Relaxed structures from a DFT study of the aqueous cleavage of the Si-C bond of Si(CH2SiH3)(OH)2-CH2SiH3 (a cluster model of SiC or SiCO) by OH⁻; 3 further explicit waters

They can include metastable forms and fragments. Learned potentials proposed many of the starting structures.

The reactants' complex (2 C, 19 H, 6 O and 3 Si atoms, charge -1, singlet), relaxed in B3LYP-D4 in a continuum of water:
30
pbc="F F F"
O -0.558 -0.73 0.375
Si -0.322 0.838 0.077
O -1.491 1.46 -0.946
C 1.366 1.12 -0.704
Si 1.796 0.118 -2.217
C -0.456 1.883 1.628
Si 0.591 1.355 3.079
O 1.512 -2.175 1.159
O -1.302 -2.291 -1.57
O -2.131 -0.197 -3.089
O -2.251 -1.469 2.254
H -1.465 -0.042 -3.777
H -1.717 0.919 -1.739
H 2.137 0.902 0.058
H 1.466 2.191 -0.957
H 3.143 0.477 -2.745
H 1.819 -1.339 -1.919
H 0.825 0.336 -3.322
H -1.511 1.883 1.959
H -0.2 2.929 1.378
H 0.17 0.026 3.598
H 2.03 1.26 2.713
H 0.49 2.32 4.209
H 2.044 -2.303 0.36
H -0.986 -1.704 -0.805
H -0.498 -2.702 -1.921
H -1.828 -1.023 -2.628
H 0.737 -1.611 0.854
H -1.808 -1.262 3.09
H -1.602 -1.17 1.545

The products' complex (2 C, 19 H, 6 O and 3 Si atoms, charge -1, singlet), relaxed in B3LYP-D4 in a continuum of water:
30
pbc="F F F"
O -1.451 -1.492 0.092
Si -1.607 0.002 0.627
O -1.338 1.137 -0.561
C -0.501 0.402 2.08
Si -0.481 2.157 2.713
C 2.147 -0.523 -0.903
Si 2.557 1.272 -0.584
O -3.142 0.327 1.225
O -0.58 0.331 -3.087
O 0.377 -3.069 1.146
O -1.056 -2.216 -2.348
H -0.314 -2.448 0.755
H -1.032 0.838 -1.45
H 0.533 0.132 1.805
H -0.781 -0.259 2.919
H 0.502 2.324 3.82
H -0.11 3.127 1.649
H -1.811 2.559 3.244
H 2.298 -0.77 -1.966
H 2.794 -1.18 -0.298
H 2.37 1.625 0.848
H 1.702 2.177 -1.395
H 3.975 1.557 -0.935
H -3.881 0.145 0.626
H -0.72 -0.64 -2.925
H 0.373 0.427 -3.234
H 1.1 -0.74 -0.646
H 1.222 -2.698 0.857
H -1.25 -1.939 -1.383
H -1.892 -2.563 -2.691

An intermediate (2 C, 19 H, 6 O and 3 Si atoms, charge -1, singlet), relaxed in B3LYP-D4 in a continuum of water:
30
pbc="F F F"
O 1.353 -0.889 0.41
Si -0.311 -0.205 0.135
O -0.926 -1.803 0.351
C -0.198 0.895 1.686
Si -0.77 0.053 3.245
C 0.253 0.423 -1.56
Si 1.264 1.987 -1.51
O 2.666 -2.361 -1.345
O -2.025 0.372 -0.231
O 0.207 -3.765 -1.25
O -2.498 2.849 -1.113
H 1.45 -1.327 1.268
H -0.221 -3.092 -0.669
H 0.844 1.213 1.854
H -0.807 1.807 1.565
H -0.669 0.941 4.438
H 0.04 -1.161 3.539
H -2.193 -0.375 3.143
H 0.887 -0.341 -2.04
H -0.607 0.605 -2.223
H 1.639 2.446 -2.878
H 0.523 3.111 -0.873
H 2.53 1.813 -0.75
H 2.188 -1.761 -0.693
H -2.616 0.322 0.535
H -1.884 -1.837 0.216
H 1.1 -3.388 -1.4
H 2.766 -1.827 -2.147
H -2.283 1.928 -0.783
H -1.703 3.367 -0.918
